Relaxed structures from a DFT study of I on C's site in SiC (P63mc)

They can include metastable forms and reference structures, such as a clean host or a free molecule. Learned potentials proposed many of the starting structures, and made any amorphous part.

A periodic cell (C47ISi48, charge +1, net moment 2 μB), relaxed in DD-RSH-CAM:
96
Lattice="0 0 10.0772 9.2335 5.3309 0 0 10.6619 0" pbc="T T T"
Si 0.002 1.777 1.801
C 1.601 2.7 1.83
C 7.638 8.031 1.827
C 0.003 10.594 1.828
C 4.628 2.671 1.882
C 0.003 5.323 1.887
C 3.09 5.336 1.882
C 6.164 5.334 1.887
C 1.542 7.984 1.882
C 4.608 8.002 1.882
C 3.072 10.666 1.887
C 6.147 10.669 1.881
C 7.696 13.315 1.882
Si 3.094 1.786 2.496
Si 4.622 4.444 2.51
Si 1.556 4.451 2.496
Si 0.001 7.101 2.509
Si 3.079 7.106 2.505
Si 6.14 7.116 2.496
Si 1.541 9.753 2.496
Si 4.612 9.776 2.509
Si 7.679 9.784 2.495
Si 6.155 12.438 2.505
Si 7.695 15.085 2.496
C 4.628 4.447 4.404
C 1.572 4.498 4.408
C 0.002 7.097 4.404
C 3.079 7.103 4.397
C 6.089 7.103 4.404
I 9.205 7.101 4.352
C 1.582 9.712 4.404
C 4.607 9.78 4.403
C 7.666 9.842 4.401
C 3.144 12.438 4.407
C 6.152 12.44 4.397
C 7.662 15.046 4.407
Si 0 5.341 5.044
Si 6.15 5.326 5.044
Si 3.123 5.37 5.039
Si 1.558 7.94 5.038
Si 4.565 8.014 5.043
Si 3.088 10.655 5.044
Si 6.118 10.701 5.04
Si 4.674 13.344 5.038
Si 7.682 13.269 5.041
Si 1.931 2.89 5.2
Si 7.244 8.262 5.226
Si 0.007 10.166 5.215
C 0.001 5.336 6.917
C 3.089 5.339 6.922
C 6.153 5.328 6.917
C 1.546 7.98 6.922
C 4.6 7.998 6.926
C 3.084 10.658 6.917
C 6.146 10.676 6.924
C 4.631 13.331 6.922
C 7.691 13.312 6.924
C 1.574 2.684 6.978
C 7.665 8.013 6.987
C 0.001 10.622 6.984
Si 0.003 3.577 7.553
Si 3.13 3.583 7.588
Si 1.55 6.213 7.563
Si 4.619 6.231 7.561
Si 7.677 6.207 7.556
Si 0.003 8.823 7.588
Si 3.073 8.878 7.563
Si 6.105 8.915 7.585
Si 1.562 11.539 7.553
Si 7.687 11.547 7.562
Si 4.618 11.561 7.564
Si 6.169 14.21 7.561
C 0.004 3.573 9.424
C 3.112 3.572 9.447
C 7.68 6.209 9.425
C 0.005 8.848 9.45
C 6.127 8.906 9.448
C 1.558 11.542 9.424
C 1.546 6.212 9.452
C 4.624 6.227 9.451
C 3.072 8.886 9.452
C 7.694 11.543 9.452
C 4.614 11.558 9.452
C 6.168 14.215 9.451
Si 1.556 2.675 10.013
Si 7.679 8.006 10.01
Si 0.001 10.643 10.011
Si 0.003 5.332 10.066
Si 3.088 5.339 10.073
Si 6.156 5.329 10.067
Si 1.544 7.984 10.075
Si 4.608 8.002 10.074
Si 3.08 10.662 10.067
Si 6.148 10.67 10.074
Si 4.63 13.33 10.073
Si 7.695 13.315 10.074

A periodic cell (C47ISi48, charge -1, net moment 2 μB), relaxed in DD-RSH-CAM:
96
Lattice="0 0 10.0772 9.2335 5.3309 0 0 10.6619 0" pbc="T T T"
Si 3.088 5.338 0.005
Si 4.612 8.008 0
Si 6.15 10.665 0
Si 4.63 13.332 0.005
C 1.604 2.702 1.844
C 7.637 8.033 1.83
C 0.004 10.593 1.827
Si 0.002 1.778 1.878
C 0.007 5.32 1.881
C 3.091 5.34 1.891
C 6.161 5.335 1.881
C 1.544 7.988 1.884
C 4.607 8.004 1.885
C 3.076 10.672 1.881
C 6.151 10.671 1.886
C 4.633 13.334 1.891
C 7.699 13.316 1.883
Si 3.096 1.787 2.51
Si 4.625 4.447 2.521
Si 1.556 4.452 2.51
Si 0.005 7.098 2.514
Si 3.078 7.114 2.529
Si 6.14 7.116 2.507
Si 1.543 9.762 2.508
Si 4.612 9.781 2.515
Si 7.686 9.782 2.508
Si 6.164 12.439 2.529
Si 7.694 15.088 2.507
C 4.626 4.449 4.414
C 1.583 4.5 4.415
C 0.009 7.069 4.391
C 3.072 7.118 4.416
C 6.08 7.091 4.394
I 9.171 7.062 4.398
C 1.602 9.734 4.386
C 4.596 9.796 4.397
C 7.686 9.848 4.39
C 3.152 12.447 4.415
C 6.169 12.437 4.416
C 7.64 15.056 4.391
Si 0.002 5.333 5.039
Si 6.156 5.331 5.037
Si 3.124 5.382 5.042
Si 3.081 10.66 5.038
Si 4.686 13.342 5.042
Si 1.519 7.971 5.064
Si 4.586 8.033 5.057
Si 6.126 10.674 5.057
Si 7.726 13.292 5.064
Si 1.892 2.868 5.178
Si 7.131 8.331 5.275
Si 0.009 9.967 5.291
C 4.629 2.673 6.928
C 0.002 5.336 6.923
C 3.093 5.334 6.928
C 6.159 5.332 6.921
C 4.59 7.992 6.944
C 3.083 10.659 6.923
C 6.142 10.695 6.945
C 1.583 2.691 6.977
C 1.57 7.961 6.951
C 7.683 8.01 7.006
C 0.005 10.654 7.007
C 7.67 13.3 6.951
Si 0.005 8.829 7.531
Si 6.11 8.916 7.548
Si 0.006 3.569 7.555
Si 3.127 3.581 7.586
Si 1.558 6.209 7.571
Si 4.618 6.234 7.563
Si 7.693 6.218 7.561
Si 3.074 8.871 7.572
Si 1.554 11.546 7.555
Si 7.682 11.55 7.573
Si 4.619 11.567 7.568
Si 6.17 14.208 7.565
C 0.007 3.571 9.43
C 7.677 6.209 9.435
C 0.006 8.849 9.434
C 6.128 8.906 9.442
C 1.56 11.545 9.432
C 3.108 3.57 9.453
C 1.547 6.209 9.461
C 4.621 6.228 9.456
C 3.073 8.891 9.463
C 7.698 11.54 9.463
C 4.615 11.562 9.459
C 6.166 14.216 9.458
Si 1.548 2.669 10.032
Si 7.681 8.004 10.019
Si 0.001 10.642 10.016
Si 0.006 5.328 10.072
Si 6.155 5.331 10.071
Si 1.537 7.99 10.075
Si 3.082 10.667 10.072
Si 7.705 13.319 10.074

A periodic cell (C47ISi48, charge +1), relaxed in HSE06:
96
Lattice="0 0 10.0772 9.2335 5.3309 0 0 10.6619 0" pbc="T T T"
Si 3.084 5.339 -0.001
Si 1.537 7.978 -0.001
Si 4.627 13.328 -0.001
C 1.566 2.681 1.825
C 7.655 8.013 1.82
C 9.229 15.95 1.821
C 4.617 2.667 1.884
C 3.08 5.33 1.884
C 6.152 5.328 1.882
C 1.534 7.984 1.884
C 4.605 7.998 1.884
C 3.068 10.663 1.882
C 6.142 10.663 1.884
C 9.23 10.653 1.883
C 7.69 13.315 1.885
Si 9.227 7.104 2.067
Si 4.616 4.441 2.516
Si 1.542 4.454 2.5
Si 3.072 7.104 2.519
Si 6.132 7.103 2.502
Si 1.543 9.753 2.5
Si 4.604 9.775 2.516
Si 7.68 9.787 2.5
Si 3.089 12.435 2.5
Si 6.149 12.435 2.519
Si 9.228 12.427 2.516
Si 7.679 15.086 2.502
C 4.626 4.447 4.408
C 1.566 4.496 4.406
C 3.075 7.099 4.405
C 6.083 7.095 4.399
C 1.588 9.708 4.396
C 4.593 9.785 4.405
C 7.664 9.848 4.394
C 3.138 12.435 4.405
C 6.146 12.438 4.405
C 9.232 12.415 4.405
C 7.65 15.047 4.402
I 9.175 7.081 4.475
Si 6.149 5.327 5.045
Si 3.121 5.367 5.042
Si 1.548 7.939 5.045
Si 3.075 10.654 5.046
Si 6.11 10.694 5.047
Si 9.225 10.664 5.045
Si 4.669 13.345 5.042
Si 4.564 8.019 5.052
Si 7.685 13.266 5.05
Si 1.951 2.902 5.206
Si 0.003 10.051 5.249
Si 7.145 8.315 5.258
C 3.082 5.335 6.926
C 6.151 5.327 6.925
C 1.545 7.969 6.929
C 4.585 7.992 6.936
C 3.071 10.657 6.926
C 6.134 10.684 6.932
C 9.226 10.658 6.926
C 4.622 13.329 6.926
C 7.678 13.305 6.933
C 1.57 2.684 6.982
C 7.659 8.009 6.993
C 9.227 15.953 6.992
Si 3.124 3.58 7.582
Si 1.546 6.206 7.564
Si 4.61 6.231 7.561
Si 7.68 6.21 7.559
Si 3.064 8.87 7.564
Si 6.093 8.915 7.567
Si 9.229 8.893 7.554
Si 1.544 11.542 7.554
Si 7.675 11.545 7.564
Si 4.61 11.563 7.565
Si 9.229 14.147 7.572
Si 6.163 14.204 7.56
C 1.534 0.887 9.438
C 7.686 6.213 9.443
C 6.115 8.905 9.448
C 9.231 8.882 9.439
C 9.231 14.17 9.45
C 3.109 3.571 9.452
C 1.538 6.205 9.454
C 4.618 6.225 9.453
C 3.062 8.886 9.456
C 7.688 11.536 9.455
C 4.603 11.556 9.455
C 6.162 14.212 9.453
Si 1.567 2.682 10.006
Si 7.652 8.014 10.002
Si 9.227 15.948 10.003
Si 6.149 5.326 10.069
Si 4.598 8 10.075
Si 3.071 10.66 10.069
Si 6.139 10.669 10.075
Si 9.229 10.657 10.069
Si 7.688 13.308 10.076

A periodic cell (C47ISi48, charge +1), relaxed in DD-RSH-CAM:
96
Lattice="0 0 10.0772 9.2335 5.3309 0 0 10.6619 0" pbc="T T T"
Si 3.084 5.34 -0.001
Si 4.628 13.327 0
C 1.567 2.682 1.823
C 7.657 8.014 1.818
C 9.23 15.95 1.819
C 4.616 2.668 1.884
C 3.08 5.328 1.884
C 6.152 5.328 1.883
C 1.534 7.983 1.883
C 4.606 7.999 1.883
C 3.068 10.663 1.884
C 6.141 10.663 1.883
C 9.23 10.653 1.884
C 7.691 13.316 1.884
Si 9.227 7.104 2.069
Si 4.616 4.442 2.516
Si 1.542 4.453 2.501
Si 3.073 7.104 2.517
Si 6.134 7.104 2.502
Si 1.543 9.753 2.501
Si 4.604 9.774 2.517
Si 7.679 9.787 2.501
Si 3.088 12.435 2.5
Si 6.15 12.436 2.517
Si 9.228 12.428 2.516
Si 7.68 15.087 2.502
C 4.624 4.446 4.409
C 1.568 4.493 4.407
C 3.076 7.099 4.404
C 6.083 7.091 4.396
C 1.589 9.71 4.393
C 4.591 9.786 4.403
C 7.667 9.848 4.391
C 3.136 12.438 4.406
C 6.146 12.441 4.404
C 9.232 12.413 4.403
C 7.647 15.049 4.398
I 9.154 7.066 4.48
Si 6.148 5.326 5.044
Si 3.119 5.369 5.041
Si 1.546 7.94 5.046
Si 3.075 10.654 5.045
Si 6.111 10.693 5.047
Si 9.225 10.664 5.044
Si 4.67 13.343 5.041
Si 7.688 13.27 5.05
Si 4.566 8.02 5.051
Si 1.923 2.886 5.191
Si 7.132 8.322 5.265
Si 0.003 10.032 5.258
C 4.621 2.668 6.926
C 3.083 5.333 6.925
C 6.154 5.329 6.925
C 1.548 7.969 6.932
C 4.587 7.99 6.937
C 3.073 10.655 6.926
C 6.136 10.686 6.934
C 9.226 10.66 6.926
C 7.677 13.306 6.935
C 1.574 2.686 6.977
C 7.665 8.008 6.997
C 9.229 15.959 6.996
Si 3.125 3.581 7.585
Si 1.546 6.207 7.564
Si 4.612 6.229 7.561
Si 7.682 6.211 7.562
Si 3.066 8.869 7.566
Si 6.096 8.915 7.567
Si 9.23 8.896 7.554
Si 1.547 11.541 7.553
Si 7.676 11.547 7.566
Si 4.61 11.562 7.565
Si 9.231 14.149 7.569
Si 6.162 14.206 7.561
C 1.536 0.888 9.437
C 7.686 6.214 9.444
C 6.116 8.905 9.449
C 9.232 8.883 9.438
C 9.232 14.171 9.45
C 3.108 3.571 9.452
C 1.538 6.204 9.454
C 4.619 6.224 9.453
C 3.063 8.887 9.457
C 7.689 11.536 9.456
C 4.602 11.557 9.455
C 6.161 14.214 9.453
Si 1.567 2.682 10.007
Si 7.652 8.014 10.002
Si 9.228 15.948 10.003
Si 6.15 5.327 10.071
Si 1.538 7.978 10.076
Si 4.598 8 10.075
Si 3.071 10.661 10.071
Si 6.139 10.669 10.075
Si 9.23 10.657 10.071
Si 7.688 13.309 10.075
